Relaxed surfaces of MgC2Se2O6F6 (R-3)

Miller indices refer to the conventional cell with roughly a = 5.2 Å, c = 32.1 Å. A slab's termination, or an adsorbate's site, needn't be the most stable one. Unless it was free, the lattice is the bulk crystal's, which may come from another functional.

A (0001) slab (2 C, 6 F, 1 Mg, 6 O and 2 Se atoms), relaxed in r2SCAN+rVV10:
17
Lattice="5.1426 0 0 -2.5713 4.4536 0 0 0 22.4169" pbc="T T F"
F 3.893 0.092 7.161
F 0.704 1.036 7.161
F 3.116 3.326 7.161
C 0 0 7.593
Se 0 0 9.616
O -0.656 1.441 9.99
O 1.651 3.165 9.99
O -0.995 4.301 9.99
Mg 0 2.969 11.208
O 3.227 0.043 12.427
O 0.995 1.637 12.427
O 3.491 2.773 12.427
Se 2.571 1.485 12.801
C 2.571 1.485 14.824
F 1.867 0.449 15.255
F 3.82 1.392 15.255
F 2.027 2.612 15.255

A (0001) slab (4 C, 12 F, 2 Mg, 12 O and 4 Se atoms), relaxed in r2SCAN+rVV10 with the first 18 atoms held:
34
Lattice="5.1426 0 0 -2.5713 4.4536 0 0 0 33.1417" pbc="T T F"
Mg 0 2.969 11.208
O 3.203 0.047 12.437
O 1.011 1.656 12.437
O 3.5 2.75 12.437
Se 2.571 1.485 12.817
C 2.571 1.485 14.828
F 1.826 0.488 15.257
F 3.807 1.338 15.257
F 2.08 2.628 15.257
F 0.491 1.825 17.885
F -1.236 3.116 17.885
F 0.745 3.966 17.885
C 0 2.969 18.314
Se 0 2.969 20.324
O -0.929 1.704 20.705
O 1.56 2.797 20.705
O -0.632 4.406 20.705
Mg 2.571 1.485 21.933
F 3.893 0.092 7.161
F 0.704 1.036 7.161
F 3.116 3.326 7.161
C 0 0 7.593
Se 0 0 9.616
O -0.656 1.441 9.99
O 1.651 3.165 9.99
O -0.995 4.301 9.99
O 3.567 0.153 23.152
O 0.92 1.289 23.152
O 3.227 3.013 23.152
Se 0 0 23.526
C 0 0 25.549
F -0.545 1.128 25.98
F 1.867 3.418 25.98
F -1.322 4.361 25.98
